Relaxed structures: P6/mmm LaGa2(0001) on Fm-3m Al(111)

4 cells of LaGa2(0001) on 9 of Al(111), with [2-1-10] along [10-1]; the film is strained by −1.5% and −1.5% in the plane and +1.7% along its normal. The learned potential PET-MAD placed the film on the substrate, for up to three pairs of terminations. DFT then relaxed up to 6 Å on each side of the interface, with the rest of the substrate held and the rest of the film rigid, and the same atoms of each slab alone.

The interface (54 Al, 24 Ga and 12 La atoms), relaxed in r2SCAN+rVV10:
90
Lattice="8.4381 0 0 -4.219 7.3076 0 0 0 38.4" pbc="T T F"
Al 1.405 0.803 6.678
Al 4.217 0.803 6.678
Al 7.03 0.803 6.678
Al -0.002 3.239 6.678
Al 2.811 3.239 6.678
Al 5.624 3.239 6.678
Al -1.408 5.675 6.678
Al 1.405 5.675 6.678
Al 4.217 5.675 6.678
Al 0.002 1.62 8.997
Al 2.814 1.62 8.997
Al 5.627 1.62 8.997
Al -1.405 4.056 8.997
Al 1.408 4.056 8.997
Al 4.221 4.056 8.997
Al -2.811 6.492 8.997
Al 0.002 6.492 8.997
Al 2.814 6.492 8.997
Al 0 0 11.293
Al 2.813 0 11.293
Al 5.625 0 11.293
Al -1.406 2.436 11.293
Al 1.406 2.436 11.293
Al 4.219 2.436 11.293
Al -2.813 4.872 11.293
Al 0 4.872 11.293
Al 2.813 4.872 11.293
Al 1.406 0.812 13.59
Al 4.219 0.812 13.59
Al 7.032 0.812 13.59
Al 0 3.248 13.59
Al 2.813 3.248 13.59
Al 5.625 3.248 13.59
Al -1.406 5.684 13.59
Al 1.406 5.684 13.59
Al 4.219 5.684 13.59
Al 1.429 4.008 15.817
Al 0.005 6.49 15.833
Al 2.87 6.5 15.81
Al 0.023 1.613 15.941
Al 5.657 1.64 15.872
Al -1.402 4.026 15.877
Al 4.286 4.022 15.851
Al -2.773 6.466 15.948
Al 2.855 1.605 15.952
Al 2.84 4.858 17.946
Al 0.061 4.869 18.006
Al 1.441 7.263 17.986
Al 4.223 2.405 18.322
Al 1.46 2.491 18.29
Al -2.789 4.891 18.331
Al 4.199 7.237 18.259
Al -1.312 7.256 18.331
Al -1.34 2.39 18.375
La 5.543 0.838 20.943
La 3.445 4.462 20.925
La 1.313 0.821 21.016
La -0.802 4.458 20.951
Ga 1.318 3.262 23.136
Ga 5.538 3.253 23.108
Ga 1.316 5.691 23.143
Ga 3.421 6.904 23.132
Ga -0.793 2.037 23.189
Ga 3.426 2.035 23.16
Ga -2.901 5.692 23.164
Ga -0.787 6.905 23.16
La 1.318 0.818 25.433
La 5.539 0.822 25.425
La -0.794 4.468 25.427
La 3.427 4.472 25.416
Ga -0.793 2.037 27.674
Ga 3.426 2.037 27.674
Ga 1.316 3.255 27.674
Ga 5.535 3.255 27.674
Ga -2.903 5.69 27.674
Ga 1.316 5.69 27.674
Ga -0.793 6.908 27.674
Ga 3.426 6.908 27.674
La 1.323 0.817 29.867
La 5.542 0.817 29.867
La -0.787 4.471 29.867
La 3.432 4.471 29.867
Ga -0.791 2.026 31.842
Ga 3.428 2.026 31.842
Ga 1.318 3.245 31.843
Ga 5.537 3.245 31.843
Ga -2.901 5.68 31.842
Ga 1.318 5.68 31.842
Ga -0.792 6.898 31.843
Ga 3.427 6.898 31.843

The strained slab of P6/mmm LaGa2(0001) alone (24 Ga and 12 La atoms), relaxed in r2SCAN+rVV10:
36
Lattice="8.4381 0 0 -4.219 7.3076 0 0 0 24" pbc="T T F"
La 1.298 0.833 6.483
La 5.518 0.833 6.483
La -0.81 4.479 6.484
La 3.409 4.479 6.485
Ga 1.299 3.265 8.53
Ga 5.518 3.266 8.531
Ga -0.81 6.918 8.529
Ga 3.409 6.918 8.53
Ga -0.812 2.047 8.703
Ga 3.408 2.047 8.703
Ga -2.92 5.702 8.703
Ga 1.299 5.702 8.703
La 1.297 0.831 10.927
La 5.516 0.831 10.927
La -0.812 4.484 10.927
La 3.407 4.484 10.927
Ga -0.813 2.048 13.175
Ga 3.406 2.048 13.175
Ga 1.297 3.266 13.175
Ga 5.516 3.266 13.175
Ga -2.922 5.702 13.175
Ga 1.297 5.702 13.175
Ga -0.813 6.92 13.175
Ga 3.406 6.92 13.175
La 1.303 0.829 15.367
La 5.522 0.829 15.367
La -0.806 4.483 15.367
La 3.413 4.483 15.367
Ga -0.811 2.038 17.343
Ga 3.408 2.038 17.343
Ga 1.299 3.256 17.343
Ga 5.518 3.256 17.343
Ga -2.92 5.692 17.343
Ga 1.299 5.692 17.343
Ga -0.811 6.91 17.343
Ga 3.408 6.91 17.343

The interface (54 Al, 24 Ga and 12 La atoms), relaxed in r2SCAN+rVV10:
90
Lattice="8.4381 0 0 -4.219 7.3076 0 0 0 38.4" pbc="T T F"
Al 1.405 0.803 6.767
Al 4.217 0.803 6.767
Al 7.03 0.803 6.767
Al -0.002 3.239 6.767
Al 2.811 3.239 6.767
Al 5.624 3.239 6.767
Al -1.408 5.675 6.767
Al 1.405 5.675 6.767
Al 4.217 5.675 6.767
Al 0.002 1.62 9.085
Al 2.814 1.62 9.085
Al 5.627 1.62 9.085
Al -1.405 4.056 9.085
Al 1.408 4.056 9.085
Al 4.221 4.056 9.085
Al -2.811 6.492 9.085
Al 0.002 6.492 9.085
Al 2.814 6.492 9.085
Al 0 0 11.382
Al 2.813 0 11.382
Al 5.625 0 11.382
Al -1.406 2.436 11.382
Al 1.406 2.436 11.382
Al 4.219 2.436 11.382
Al -2.813 4.872 11.382
Al 0 4.872 11.382
Al 2.813 4.872 11.382
Al 1.406 0.812 13.678
Al 4.219 0.812 13.678
Al 7.032 0.812 13.678
Al 0 3.248 13.678
Al 2.813 3.248 13.678
Al 5.625 3.248 13.678
Al -1.406 5.684 13.678
Al 1.406 5.684 13.678
Al 4.219 5.684 13.678
Al 0.044 1.597 15.966
Al 2.86 1.595 15.961
Al 5.658 1.624 15.955
Al -1.387 4.047 15.963
Al 1.451 4.033 15.962
Al 4.273 4.037 15.964
Al -2.768 6.46 15.963
Al 0.016 6.466 15.952
Al 2.876 6.459 15.954
Al 1.459 7.276 18.129
Al 1.467 2.402 18.24
Al 0.07 4.838 18.246
Al -1.348 7.283 18.249
Al -1.345 2.387 18.257
Al 4.264 2.393 18.254
Al -2.748 4.835 18.322
Al 2.858 4.829 18.258
Al -4.164 7.283 18.261
Ga 5.653 2.424 20.641
Ga -0.713 6.015 20.629
Ga 3.538 1.168 20.673
Ga 7.763 1.166 20.684
Ga 1.434 4.813 20.682
Ga 3.562 6.026 20.677
Ga 1.428 2.383 20.904
Ga 5.652 4.819 21.024
La 1.43 7.255 22.835
La -0.667 3.594 22.881
La 3.529 3.595 22.875
La -2.788 7.269 22.875
Ga 3.537 1.165 25.134
Ga 7.756 1.165 25.134
Ga 1.428 2.383 25.134
Ga 5.647 2.383 25.134
Ga 1.428 4.819 25.134
Ga 5.647 4.819 25.134
Ga -0.682 6.037 25.134
Ga 3.537 6.037 25.134
La -0.674 3.601 27.326
La 3.546 3.601 27.326
La -2.783 7.255 27.326
La 1.436 7.255 27.326
Ga 3.54 1.163 29.692
Ga 7.76 1.163 29.692
Ga 1.431 2.38 29.661
Ga 5.65 2.38 29.661
Ga 1.431 4.817 29.692
Ga 5.65 4.817 29.692
Ga -0.678 6.034 29.661
Ga 3.541 6.034 29.661
La -0.68 3.603 31.649
La 3.539 3.603 31.649
La -2.79 7.256 31.649
La 1.429 7.256 31.649

The strained slab of P6/mmm LaGa2(0001) alone (24 Ga and 12 La atoms), relaxed in r2SCAN+rVV10:
36
Lattice="8.4381 0 0 -4.219 7.3076 0 0 0 24" pbc="T T F"
Ga 3.536 1.164 6.527
Ga 7.755 1.164 6.527
Ga 1.437 2.376 6.528
Ga 5.656 2.376 6.528
Ga 1.426 4.818 6.527
Ga 5.645 4.818 6.527
Ga -0.673 6.029 6.528
Ga 3.546 6.029 6.528
La -0.678 3.597 8.495
La 3.541 3.597 8.495
La -2.788 7.25 8.495
La 1.431 7.25 8.495
Ga 3.539 1.161 10.839
Ga 7.758 1.161 10.839
Ga 1.43 2.379 10.839
Ga 5.649 2.379 10.839
Ga 1.43 4.815 10.839
Ga 5.649 4.815 10.839
Ga -0.68 6.033 10.839
Ga 3.539 6.033 10.839
La -0.671 3.597 13.032
La 3.548 3.597 13.032
La -2.781 7.251 13.032
La 1.438 7.251 13.032
Ga 3.543 1.159 15.398
Ga 7.762 1.159 15.398
Ga 1.434 2.376 15.366
Ga 5.653 2.376 15.366
Ga 1.433 4.813 15.398
Ga 5.652 4.813 15.398
Ga -0.676 6.029 15.366
Ga 3.543 6.029 15.366
La -0.678 3.598 17.355
La 3.541 3.598 17.355
La -2.788 7.252 17.355
La 1.431 7.252 17.355
